Relaxed surfaces of Fe13Co3 (P4/mmm)

Miller indices refer to the conventional cell with roughly a = 5.7 Å, c = 5.7 Å. A slab's termination, or an adsorbate's site, needn't be the most stable one. Unless it was free, the lattice is the bulk crystal's, which may come from another functional.

A (110) slab (9 Co and 39 Fe atoms, net moment 122.6 μB), relaxed in r2SCAN with the first 16 atoms held:
48
Lattice="5.6872 0 0 0 8.0449 0 0 0 24.2072" pbc="T T F"
Fe 1.433 0 11.115
Fe 4.254 0 11.115
Fe 0 2.011 11.104
Fe 2.844 2.011 11.104
Fe 1.433 4.022 11.092
Fe 4.254 4.022 11.092
Fe 0 6.034 11.104
Fe 2.844 6.034 11.104
Co 0 0 13.115
Co 2.844 0 13.115
Fe 1.433 2 13.115
Fe 4.254 2 13.115
Fe 0 4.022 13.115
Co 2.844 4.022 13.115
Fe 1.433 6.045 13.115
Fe 4.254 6.045 13.115
Fe 2.844 2.021 7.031
Fe 2.844 6.024 7.031
Fe 1.445 0 7.12
Fe 4.242 0 7.12
Fe 0 1.996 7.065
Fe 1.409 4.022 7.134
Fe 4.278 4.022 7.134
Fe 0 6.048 7.065
Fe 0 0 9.098
Co 2.844 0 9.091
Fe 1.434 2.022 9.077
Fe 4.253 2.022 9.077
Co 0 4.022 9.096
Co 2.844 4.022 9.087
Fe 1.434 6.023 9.077
Fe 4.253 6.023 9.077
Fe 1.424 0 15.117
Fe 4.263 0 15.117
Fe 0 2.006 15.144
Fe 2.844 2.014 15.136
Fe 1.425 4.022 15.142
Fe 4.262 4.022 15.142
Fe 0 6.039 15.144
Fe 2.844 6.031 15.136
Co 2.844 0 17.034
Fe 0 0 17.147
Co 0 4.022 17.078
Co 2.844 4.022 17.053
Fe 1.449 2.03 17.155
Fe 4.239 2.03 17.155
Fe 1.449 6.015 17.155
Fe 4.239 6.015 17.155

A (100) slab (6 Co and 26 Fe atoms, net moment 84.5 μB), relaxed in r2SCAN with the first 16 atoms held:
32
Lattice="5.6886 0 0 0 5.6872 0 0 0 24.0872" pbc="T T F"
Fe 1.43 1.433 9.899
Fe 4.259 1.433 9.899
Fe 1.43 4.254 9.899
Fe 4.259 4.254 9.899
Fe 0 0 11.329
Fe 2.844 0 11.329
Co 0 2.844 11.329
Fe 2.844 2.844 11.329
Fe 1.43 1.433 12.759
Fe 4.259 1.433 12.759
Fe 1.43 4.254 12.759
Fe 4.259 4.254 12.759
Fe 0 0 14.173
Co 2.844 0 14.173
Fe 0 2.844 14.173
Co 2.844 2.844 14.173
Fe 1.43 1.419 7.103
Fe 4.259 1.419 7.103
Fe 1.43 4.268 7.103
Fe 4.259 4.268 7.103
Fe 0 0 8.437
Co 2.844 0 8.443
Fe 0 2.844 8.418
Co 2.844 2.844 8.437
Fe 1.429 1.432 15.618
Fe 4.259 1.432 15.618
Fe 1.429 4.255 15.618
Fe 4.259 4.255 15.618
Co 0 2.844 16.909
Fe 0 0 17.02
Fe 2.844 0 17.002
Fe 2.844 2.844 17.023

A (001) slab (6 Co and 26 Fe atoms, net moment 84.4 μB), relaxed in r2SCAN with the first 16 atoms held:
32
Lattice="5.6886 0 0 0 5.6886 0 0 0 24.0816" pbc="T T F"
Fe 1.43 1.43 9.892
Fe 4.259 1.43 9.892
Fe 1.43 4.259 9.892
Fe 4.259 4.259 9.892
Fe 0 0 11.324
Fe 2.844 0 11.324
Fe 0 2.844 11.324
Co 2.844 2.844 11.324
Fe 1.43 1.43 12.757
Fe 4.259 1.43 12.757
Fe 1.43 4.259 12.757
Fe 4.259 4.259 12.757
Co 0 0 14.168
Fe 2.844 0 14.168
Fe 0 2.844 14.168
Co 2.844 2.844 14.168
Fe 1.417 1.417 7.097
Fe 4.271 1.417 7.097
Fe 1.417 4.271 7.097
Fe 4.271 4.271 7.097
Co 0 0 8.426
Fe 2.844 0 8.432
Fe 0 2.844 8.432
Co 2.844 2.844 8.418
Fe 1.43 1.43 15.61
Fe 4.258 1.43 15.61
Fe 1.43 4.258 15.61
Fe 4.258 4.258 15.61
Co 2.844 2.844 16.904
Fe 0 0 17.002
Fe 2.844 0 17.003
Fe 0 2.844 17.003

A (102) slab (15 Co and 65 Fe atoms, net moment 206.5 μB), relaxed in r2SCAN with the first 28 atoms held:
80
Lattice="5.6886 0 0 0 12.7194 0 0 0 26.838" pbc="T T F"
Fe 0 -0.001 11.508
Co 2.844 -0.001 11.508
Fe 0 6.358 11.508
Co 2.844 6.358 11.508
Fe 1.43 8.254 12.137
Fe 4.259 8.254 12.137
Fe 1.43 1.904 12.157
Fe 4.259 1.904 12.157
Co 0 3.814 12.78
Fe 2.844 3.814 12.78
Fe 0 10.174 12.78
Fe 2.844 10.174 12.78
Fe 1.43 5.724 13.402
Fe 4.259 5.724 13.402
Fe 1.43 12.094 13.422
Fe 4.259 12.094 13.422
Fe 0 1.27 14.051
Co 2.844 1.27 14.051
Fe 0 7.63 14.051
Co 2.844 7.63 14.051
Fe 1.43 3.166 14.681
Fe 4.259 3.166 14.681
Fe 1.43 9.536 14.701
Fe 4.259 9.536 14.701
Fe 0 5.086 15.323
Fe 2.844 5.086 15.323
Co 0 11.446 15.323
Fe 2.844 11.446 15.323
Fe 1.414 12.086 7.171
Fe 4.274 12.086 7.171
Fe 2.844 1.27 7.668
Fe 0 7.533 7.731
Co 0 1.238 7.785
Fe 2.844 7.5 7.771
Fe 1.414 3.185 8.305
Fe 4.275 3.185 8.305
Fe 1.419 9.508 8.296
Fe 4.269 9.508 8.296
Fe 0 5.118 8.896
Co 2.844 5.072 8.957
Fe 0 11.424 8.969
Co 2.844 11.423 8.95
Fe 1.434 0.621 9.608
Fe 4.254 0.621 9.608
Fe 1.425 6.984 9.613
Fe 4.264 6.984 9.613
Fe 2.844 2.547 10.212
Fe 0 2.559 10.221
Co 0 8.9 10.226
Fe 2.844 8.903 10.218
Fe 1.43 4.467 10.858
Fe 4.259 4.467 10.858
Fe 1.43 10.805 10.867
Fe 4.259 10.805 10.867
Fe 1.427 0.625 15.98
Fe 4.261 0.625 15.98
Fe 1.43 7.011 15.952
Fe 4.258 7.011 15.952
Fe 0 2.53 16.624
Co 2.844 2.53 16.604
Fe 0 8.898 16.614
Co 2.844 8.897 16.596
Fe 1.424 4.454 17.232
Fe 4.264 4.454 17.232
Fe 1.42 10.81 17.217
Fe 4.269 10.81 17.217
Co 0 6.384 17.871
Fe 2.844 6.398 17.861
Fe 0 0.007 17.973
Fe 2.844 12.682 17.965
Fe 1.472 1.953 18.516
Fe 4.217 1.953 18.516
Fe 1.41 8.308 18.529
Fe 4.278 8.308 18.529
Co 2.844 10.233 18.996
Co 2.844 3.885 19.063
Fe 0 10.311 19.076
Fe 0 3.824 19.18
Fe 1.423 5.743 19.66
Fe 4.265 5.743 19.66

A (201) slab (15 Co and 65 Fe atoms, net moment 206.7 μB), relaxed in r2SCAN with the first 28 atoms held:
80
Lattice="5.6886 0 0 0 12.7176 0 0 0 26.8454" pbc="T T F"
Co 0 -0.001 11.51
Fe 2.844 -0.001 11.51
Fe 0 6.358 11.51
Co 2.844 6.358 11.51
Fe 1.43 4.463 12.144
Fe 4.259 4.463 12.144
Fe 1.43 10.815 12.158
Fe 4.259 10.815 12.158
Fe 0 2.542 12.782
Fe 2.844 2.542 12.782
Fe 0 8.901 12.782
Co 2.844 8.901 12.782
Fe 1.43 0.621 13.42
Fe 4.259 0.621 13.42
Fe 1.43 6.987 13.406
Fe 4.259 6.987 13.406
Co 0 5.085 14.054
Fe 2.844 5.085 14.054
Fe 0 11.444 14.054
Co 2.844 11.444 14.054
Fe 1.43 3.184 14.702
Fe 4.259 3.184 14.702
Fe 1.43 9.55 14.688
Fe 4.259 9.55 14.688
Fe 0 1.27 15.326
Co 2.844 1.27 15.326
Fe 0 7.629 15.326
Fe 2.844 7.629 15.326
Fe 1.447 0.642 7.168
Fe 4.242 0.642 7.168
Fe 2.844 5.186 7.727
Fe 0 11.465 7.681
Fe 0 5.209 7.772
Co 2.844 11.476 7.788
Fe 1.444 3.209 8.294
Fe 4.245 3.209 8.294
Fe 1.416 9.538 8.304
Fe 4.273 9.538 8.304
Fe 0 1.286 8.942
Fe 2.844 7.606 8.868
Co 2.844 1.306 8.971
Co 0 7.637 8.962
Fe 1.437 5.735 9.613
Fe 4.252 5.735 9.613
Fe 1.424 12.094 9.615
Fe 4.265 12.094 9.615
Fe 0 3.812 10.223
Co 2.844 3.816 10.228
Fe 0 10.164 10.22
Fe 2.844 10.152 10.221
Fe 1.425 1.907 10.871
Fe 4.264 1.907 10.871
Fe 1.433 8.244 10.856
Fe 4.255 8.244 10.856
Fe 1.423 5.704 15.951
Fe 4.265 5.704 15.951
Fe 1.425 12.085 15.987
Fe 4.264 12.085 15.987
Fe 0 3.817 16.617
Co 2.844 3.813 16.608
Co 0 10.179 16.626
Fe 2.844 10.184 16.614
Fe 1.442 1.901 17.224
Fe 4.246 1.901 17.224
Fe 1.419 8.261 17.234
Fe 4.27 8.261 17.234
Fe 0 6.333 17.879
Co 2.844 6.313 17.86
Fe 0 0.027 17.994
Fe 2.844 12.708 17.959
Fe 1.456 4.406 18.528
Fe 4.232 4.406 18.528
Fe 1.425 10.749 18.522
Fe 4.263 10.749 18.522
Co 0 2.425 18.996
Fe 2.844 2.384 19.111
Co 2.844 8.836 19.057
Fe 0 8.857 19.206
Fe 1.449 6.959 19.67
Fe 4.239 6.959 19.67

A (211) slab (15 Co and 65 Fe atoms, net moment 207.1 μB), relaxed in r2SCAN with the first 32 atoms held:
80
Lattice="8.0439 0 0 0.002 9.8521 0 0 0 24.6119" pbc="T T F"
Fe 4.027 5.74 10.547
Fe 0.004 0.805 10.56
Fe 4.021 0.826 10.575
Fe 0.002 3.283 10.561
Fe 4.024 3.283 10.561
Fe 8.044 5.761 10.562
Co 0.003 8.209 10.561
Fe 4.025 8.209 10.561
Fe 2.026 2.456 11.727
Fe 6.022 2.459 11.73
Fe 2.013 4.925 11.722
Co 6.035 4.925 11.722
Fe 2.001 7.394 11.717
Fe 6.049 7.391 11.715
Fe 2.014 9.851 11.722
Co 6.036 9.851 11.722
Fe 0.002 1.641 12.883
Co 4.024 1.641 12.883
Fe 0 4.11 12.897
Fe 4.027 4.088 12.882
Fe 0.003 6.567 12.883
Fe 4.025 6.567 12.883
Fe 0.006 9.023 12.869
Fe 4.023 9.045 12.885
Fe 2.026 0.822 14.037
Fe 6.022 0.826 14.039
Co 2.013 3.283 14.044
Fe 6.035 3.283 14.044
Fe 6.049 5.739 14.05
Co 2.014 8.209 14.044
Fe 6.036 8.209 14.044
Fe 2.001 5.743 14.052
Fe 6.022 0.935 7.122
Fe 2.027 1.023 7.145
Fe 1.967 3.478 7.073
Fe 5.999 5.878 7.144
Fe 2.023 8.398 7.086
Co 6.041 3.395 7.182
Fe 2.073 5.934 7.155
Co 6.036 8.319 7.255
Fe 0.002 2.441 8.199
Fe 4.009 2.488 8.184
Fe 0.025 4.902 8.167
Co 4.01 4.927 8.218
Fe 0.023 7.366 8.194
Fe 4.018 7.367 8.198
Fe 0.016 9.833 8.163
Fe 4.011 9.84 8.189
Fe 6.028 1.643 9.391
Co 2.012 1.656 9.397
Fe 2.016 4.114 9.385
Fe 6.027 4.115 9.378
Co 2.012 6.582 9.4
Fe 6.043 6.573 9.386
Fe 2.002 9.038 9.4
Fe 6.052 9.042 9.417
Fe 4.012 2.449 15.201
Fe 0.009 2.469 15.21
Fe 4.024 4.919 15.212
Co 8.043 4.913 15.208
Fe 0.018 7.37 15.208
Fe 4.013 7.383 15.209
Fe 0.007 9.847 15.209
Fe 4.031 9.846 15.217
Co 6.031 1.648 16.384
Fe 1.996 4.144 16.379
Fe 6.039 4.084 16.418
Co 6.048 6.559 16.376
Fe 6.04 9.009 16.422
Fe 2.029 9.051 16.405
Fe 2.012 1.668 16.463
Fe 2.005 6.594 16.471
Fe 7.966 5.587 17.446
Co 4.025 8.103 17.372
Fe 4.097 0.653 17.482
Fe 7.954 0.672 17.462
Fe 0.044 3.135 17.519
Fe 3.96 3.149 17.483
Fe 4.1 5.649 17.468
Fe 0.048 8.062 17.495

A (112) slab (15 Co and 65 Fe atoms, net moment 206.8 μB), relaxed in r2SCAN with the first 32 atoms held:
80
Lattice="8.0449 0 0 0 9.8521 0 0 0 24.6132" pbc="T T F"
Fe 4.022 4.106 10.547
Co 0 1.64 10.562
Co 4.022 1.64 10.562
Fe 0 4.088 10.559
Fe 0 6.566 10.562
Co 4.022 6.566 10.562
Fe 0 9.044 10.564
Fe 4.022 9.026 10.577
Fe 2 2.454 11.714
Fe 6.045 2.454 11.714
Fe 2.011 4.924 11.723
Fe 6.034 4.924 11.723
Fe 2.022 7.393 11.732
Fe 6.023 7.393 11.732
Fe 2.011 9.85 11.723
Fe 6.034 9.85 11.723
Fe 0 0.821 12.869
Fe 4.022 0.803 12.881
Co 0 3.281 12.884
Fe 4.022 3.281 12.884
Fe 0 5.742 12.899
Fe 4.022 5.76 12.886
Co 0 8.207 12.884
Co 4.022 8.207 12.884
Fe 2.011 1.639 14.045
Fe 6.034 1.639 14.045
Fe 2.011 6.565 14.045
Fe 6.034 6.565 14.045
Fe 2.022 9.022 14.036
Fe 6.023 9.022 14.036
Fe 2 4.108 14.054
Fe 6.045 4.108 14.054
Fe 2.054 1.516 7.13
Fe 5.991 1.516 7.13
Fe 2.026 6.44 7.116
Fe 6.019 6.44 7.116
Fe 1.923 8.885 7.142
Fe 6.122 8.885 7.142
Fe 2 3.979 7.172
Fe 6.045 3.979 7.172
Fe 4.022 0.018 8.137
Co 0 0.006 8.232
Fe 0 2.452 8.19
Fe 4.022 2.498 8.222
Co 0 4.928 8.207
Co 4.022 4.936 8.209
Fe 0 7.372 8.187
Fe 4.022 7.383 8.206
Fe 2.014 0.812 9.408
Fe 6.031 0.812 9.408
Fe 2.003 3.271 9.398
Fe 6.041 3.271 9.398
Fe 2.021 5.734 9.392
Fe 6.023 5.734 9.392
Fe 2.015 8.199 9.396
Fe 6.03 8.199 9.396
Fe 0 0.002 15.219
Co 4.022 0.007 15.208
Fe 0 2.491 15.2
Fe 4.022 2.473 15.221
Co 0 4.93 15.213
Co 4.022 4.935 15.211
Fe 0 7.384 15.219
Fe 4.022 7.4 15.206
Fe 2.028 0.8 16.423
Fe 6.017 0.8 16.423
Fe 2.006 3.266 16.425
Fe 6.038 3.266 16.425
Fe 2.012 5.72 16.401
Fe 6.033 5.72 16.401
Fe 2.029 8.188 16.426
Fe 6.016 8.188 16.426
Co 0 1.757 17.358
Co 4.022 1.764 17.396
Co 0 6.672 17.41
Fe 0 4.233 17.481
Fe 4.022 4.245 17.459
Fe 4.022 6.743 17.514
Fe 0 9.181 17.495
Fe 4.022 9.231 17.496
